Relaxed structures from a DFT study of the Σ35 (513)[11-2] symmetric tilt grain boundary in diamond-cubic Ge

They can include metastable forms and reference structures, such as a clean host or a free molecule. Learned potentials proposed many of the starting structures, and made any amorphous part.

One form of the boundary (Ge68), relaxed in r2SCAN:
68
Lattice="6.9525 0 0 -1.1587 6.8552 0 0 0 32.8464" pbc="T T T"
Ge 4.315 0.082 0.058
Ge 4.333 4.791 0.253
Ge -0.314 5.162 1.027
Ge 0.843 3.002 1.204
Ge 3.151 3.409 1.899
Ge 4.311 1.268 2.224
Ge 6.66 1.628 2.891
Ge -0.312 6.336 3.202
Ge 1.999 6.772 3.936
Ge 3.144 4.59 4.035
Ge 5.449 4.89 4.81
Ge -0.265 2.805 5.041
Ge 2.005 3.336 5.802
Ge 3.142 1.202 6.069
Ge 5.52 1.389 6.635
Ge 4.811 5.801 6.977
Ge 2.675 4.72 7.754
Ge 1.432 6.799 8.115
Ge -0.82 6.423 8.915
Ge 6.059 1.672 9.046
Ge 3.78 1.269 9.816
Ge 2.678 3.471 9.91
Ge 0.338 3.097 10.629
Ge -0.833 5.192 11.004
Ge 3.78 4.821 11.654
Ge 3.777 0.11 11.958
Ge 0.312 6.581 12.663
Ge 0.315 1.885 12.804
Ge 4.961 1.5 13.592
Ge 3.78 3.642 13.81
Ge 1.458 3.245 14.513
Ge 0.315 5.4 14.806
Ge 4.943 5.024 15.481
Ge 4.958 0.324 15.759
Ge 1.479 6.773 16.482
Ge 1.461 2.064 16.677
Ge 6.107 1.694 17.45
Ge 4.951 3.853 17.627
Ge 2.642 3.447 18.322
Ge 1.483 5.587 18.648
Ge -0.866 5.227 19.314
Ge 6.106 0.52 19.626
Ge 3.795 0.083 20.359
Ge 2.65 2.266 20.458
Ge 0.345 1.966 21.233
Ge 6.059 4.051 21.464
Ge 3.788 3.519 22.225
Ge 2.652 5.653 22.492
Ge 0.274 5.467 23.059
Ge 0.983 1.054 23.401
Ge 3.119 2.135 24.178
Ge 4.362 0.056 24.538
Ge 6.613 0.433 25.339
Ge -0.265 5.184 25.469
Ge 2.014 5.586 26.24
Ge 3.116 3.385 26.333
Ge 5.456 3.758 27.052
Ge 6.627 1.663 27.427
Ge 2.013 2.034 28.077
Ge 2.017 6.745 28.381
Ge 5.482 0.274 29.086
Ge 5.479 4.97 29.227
Ge 0.833 5.355 30.015
Ge 2.014 3.214 30.233
Ge 4.335 3.61 30.936
Ge 5.479 1.455 31.229
Ge 0.85 1.831 31.904
Ge 0.836 6.531 32.182

One form of the boundary (Ge128), relaxed in r2SCAN:
128
Lattice="13.9049 0 0 -1.1587 6.8552 0 0 0 30.9826" pbc="T T T"
Ge 3.46 0.579 0.104
Ge 10.447 0.599 0.118
Ge 5.783 0.969 0.745
Ge 12.755 0.985 0.893
Ge 5.831 5.706 1.024
Ge 12.711 5.66 1.122
Ge 1.145 6.034 1.771
Ge 8.141 6.098 1.803
Ge 2.379 3.925 2.015
Ge 9.23 3.937 2.074
Ge 4.717 4.333 2.711
Ge 11.541 4.294 2.816
Ge 5.766 2.11 2.886
Ge 12.78 2.183 3.061
Ge 8.038 2.516 3.713
Ge 1.229 2.555 3.681
Ge 2.237 0.344 3.916
Ge 9.393 0.466 3.941
Ge 4.526 0.763 4.549
Ge 11.686 0.833 4.802
Ge 4.721 5.61 4.824
Ge 11.538 5.435 4.994
Ge 0.034 5.73 5.598
Ge 1.417 3.717 5.833
Ge 6.733 6.72 5.761
Ge 7.32 2.277 6.094
Ge 4.908 2.068 6.588
Ge 3.731 4.214 6.569
Ge 11.86 2.068 6.971
Ge 10.683 4.214 6.99
Ge 0.367 2.277 7.465
Ge 8.369 3.717 7.726
Ge -0.219 6.72 7.798
Ge 6.986 5.73 7.961
Ge 4.585 5.435 8.565
Ge 11.674 5.61 8.735
Ge 4.734 0.833 8.757
Ge 11.478 0.763 9.01
Ge 9.189 0.344 9.643
Ge 2.441 0.466 9.618
Ge 1.085 2.516 9.846
Ge 8.182 2.555 9.878
Ge 5.827 2.183 10.498
Ge 12.718 2.11 10.673
Ge 4.589 4.294 10.743
Ge 11.669 4.333 10.848
Ge 2.277 3.937 11.486
Ge 9.332 3.925 11.544
Ge 8.097 6.034 11.788
Ge 1.188 6.098 11.757
Ge 5.759 5.66 12.437
Ge 12.783 5.706 12.535
Ge 5.802 0.985 12.666
Ge 12.735 0.969 12.814
Ge 3.495 0.599 13.441
Ge 10.413 0.579 13.455
Ge 2.318 2.745 13.668
Ge 9.275 2.74 13.69
Ge 6.937 2.349 14.363
Ge 0.022 2.357 14.45
Ge 5.772 4.498 14.6
Ge 12.762 4.506 14.687
Ge 3.476 4.11 15.383
Ge 10.423 4.115 15.36
Ge 2.299 6.256 15.61
Ge 9.286 6.276 15.595
Ge 6.964 5.886 16.236
Ge -0.009 5.87 16.384
Ge 6.915 1.149 16.515
Ge 0.035 1.196 16.613
Ge 4.605 0.757 17.294
Ge 11.601 0.821 17.262
Ge 10.367 2.93 17.506
Ge 3.517 2.918 17.565
Ge 8.03 2.523 18.202
Ge 1.205 2.562 18.307
Ge 6.98 4.745 18.378
Ge -0.034 4.672 18.552
Ge 4.708 4.339 19.204
Ge 11.517 4.3 19.173
Ge 3.353 6.389 19.432
Ge 10.509 6.511 19.407
Ge 8.221 6.092 20.041
Ge 8.025 1.246 20.316
Ge 1.06 6.022 20.293
Ge 1.208 1.421 20.485
Ge 12.713 1.125 21.089
Ge 6.013 0.135 21.252
Ge 11.329 3.138 21.324
Ge 5.426 4.578 21.586
Ge 9.016 2.642 22.06
Ge 7.838 4.787 22.08
Ge 2.063 2.642 22.482
Ge 0.886 4.787 22.462
Ge 12.379 4.578 22.956
Ge 4.377 3.138 23.217
Ge 12.965 0.135 23.29
Ge 5.76 1.125 23.453
Ge 8.161 1.421 24.056
Ge 1.073 1.246 24.226
Ge 8.012 6.022 24.248
Ge 1.268 6.092 24.501
Ge 10.305 6.389 25.11
Ge 3.557 6.511 25.135
Ge 11.661 4.339 25.337
Ge 4.564 4.3 25.369
Ge 6.919 4.672 25.99
Ge 8.157 2.562 26.235
Ge 0.028 4.745 26.164
Ge 1.077 2.523 26.339
Ge 3.414 2.93 27.035
Ge 10.469 2.918 26.977
Ge 11.558 0.757 27.248
Ge 4.649 0.821 27.279
Ge 6.988 1.196 27.929
Ge -0.037 1.149 28.026
Ge 6.944 5.87 28.158
Ge 0.011 5.886 28.305
Ge 2.333 6.276 28.947
Ge 9.252 6.256 28.932
Ge 3.471 4.115 29.182
Ge 10.429 4.11 29.159
Ge 5.809 4.506 29.855
Ge 12.725 4.498 29.942
Ge 6.974 2.357 30.091
Ge -0.016 2.349 30.178
Ge 2.323 2.74 30.851
Ge 9.27 2.745 30.874

The cleaved cell (Ge68, net moment 0.7 μB), relaxed in r2SCAN with forces of up to 0.11 eV/Å left:
68
Lattice="6.9525 0 0 -1.1587 6.8552 0 0 0 45.8464" pbc="T T F"
Ge 1.863 5.973 6.927
Ge 6.152 1.594 7.798
Ge -0.317 6.588 7.886
Ge 3.661 1.251 8.366
Ge 2.524 3.683 8.521
Ge 0.34 3.031 9.469
Ge 6.061 5.149 9.772
Ge 3.712 4.823 10.382
Ge 3.79 0.187 10.635
Ge 0.331 6.574 11.407
Ge 0.317 1.864 11.638
Ge 4.943 1.523 12.345
Ge 3.769 3.676 12.564
Ge 1.471 3.244 13.316
Ge 0.331 5.404 13.57
Ge 4.946 5.047 14.233
Ge 4.95 0.344 14.516
Ge 1.485 6.774 15.258
Ge 1.474 2.065 15.468
Ge 6.111 1.708 16.212
Ge 4.961 3.874 16.383
Ge 2.661 3.451 17.1
Ge 1.492 5.587 17.421
Ge -0.859 5.236 18.082
Ge 6.114 0.532 18.389
Ge 3.809 0.087 19.129
Ge 2.671 2.27 19.232
Ge 0.361 1.976 19.996
Ge 6.07 4.058 20.231
Ge 3.806 3.522 21.001
Ge 2.666 5.655 21.262
Ge 0.288 5.471 21.828
Ge 0.998 1.059 22.164
Ge 3.133 2.137 22.95
Ge 4.377 0.059 23.307
Ge 6.63 0.438 24.104
Ge -0.25 5.187 24.24
Ge 2.028 5.59 25.009
Ge 3.129 3.389 25.105
Ge 5.466 3.763 25.825
Ge 6.639 1.668 26.193
Ge 2.023 2.04 26.847
Ge 2.03 6.752 27.146
Ge 5.493 0.281 27.852
Ge 5.484 4.972 28.001
Ge 0.84 5.362 28.776
Ge 2.022 3.221 29.004
Ge 4.337 3.616 29.717
Ge 5.493 1.464 29.991
Ge 0.86 1.846 30.682
Ge 0.843 6.541 30.937
Ge 4.321 0.087 31.654
Ge 4.33 4.791 31.887
Ge -0.311 5.176 32.623
Ge 0.854 3.02 32.834
Ge 3.156 3.424 33.571
Ge 4.332 1.286 33.801
Ge 6.657 1.635 34.513
Ge -0.322 6.32 34.802
Ge 2.011 6.773 35.482
Ge 3.107 4.577 35.739
Ge 5.424 4.941 36.482
Ge -0.233 2.805 36.706
Ge 1.966 3.466 37.641
Ge 3.243 1.042 37.769
Ge 5.706 0.952 37.956
Ge 0.933 5.775 38.336
Ge 5.45 5.726 38.919

The cleaved cell (Ge68, net moment 1.6 μB), relaxed in r2SCAN:
68
Lattice="6.9525 0 0 -1.1587 6.8552 0 0 0 45.8464" pbc="T T F"
Ge 1.86 5.969 6.735
Ge 6.152 1.591 7.599
Ge -0.321 6.585 7.691
Ge 3.661 1.246 8.171
Ge 2.523 3.679 8.325
Ge 0.339 3.025 9.273
Ge 6.06 5.144 9.576
Ge 3.711 4.819 10.187
Ge 3.789 0.182 10.439
Ge 0.33 6.569 11.213
Ge 0.316 1.86 11.442
Ge 4.942 1.519 12.15
Ge 3.768 3.672 12.369
Ge 1.47 3.239 13.12
Ge 0.331 5.4 13.376
Ge 4.946 5.043 14.038
Ge 4.949 0.34 14.321
Ge 1.485 6.77 15.063
Ge 1.474 2.062 15.273
Ge 6.11 1.703 16.017
Ge 4.961 3.871 16.189
Ge 2.661 3.448 16.906
Ge 1.491 5.584 17.228
Ge -0.86 5.232 17.888
Ge 6.113 0.529 18.195
Ge 3.808 0.083 18.936
Ge 2.671 2.268 19.038
Ge 0.361 1.973 19.802
Ge 6.068 4.056 20.037
Ge 3.804 3.519 20.808
Ge 2.665 5.654 21.07
Ge 0.286 5.468 21.632
Ge 0.996 1.055 21.969
Ge 3.129 2.135 22.758
Ge 4.374 0.057 23.117
Ge 6.629 0.436 23.91
Ge -0.252 5.183 24.042
Ge 2.025 5.589 24.819
Ge 3.126 3.386 24.915
Ge 5.467 3.761 25.628
Ge 6.638 1.664 25.998
Ge 2.02 2.041 26.662
Ge 2.023 6.749 26.957
Ge 5.492 0.277 27.655
Ge 5.485 4.969 27.801
Ge 0.837 5.368 28.598
Ge 2.015 3.221 28.819
Ge 4.342 3.613 29.512
Ge 5.485 1.452 29.794
Ge 0.846 1.851 30.498
Ge 0.836 6.546 30.764
Ge 4.326 0.085 31.469
Ge 4.33 4.782 31.675
Ge -0.326 5.198 32.464
Ge 0.827 3.027 32.647
Ge 3.153 3.401 33.328
Ge 4.315 1.253 33.633
Ge 6.634 1.689 34.371
Ge -0.33 6.373 34.642
Ge 2.012 6.755 35.336
Ge 3.097 4.516 35.489
Ge 5.377 5.017 36.274
Ge -0.202 2.958 36.526
Ge 2.067 3.38 37.421
Ge 3.083 0.896 37.634
Ge 5.473 1.26 37.674
Ge 4.673 5.908 38.474
Ge 2.205 5.448 39.111
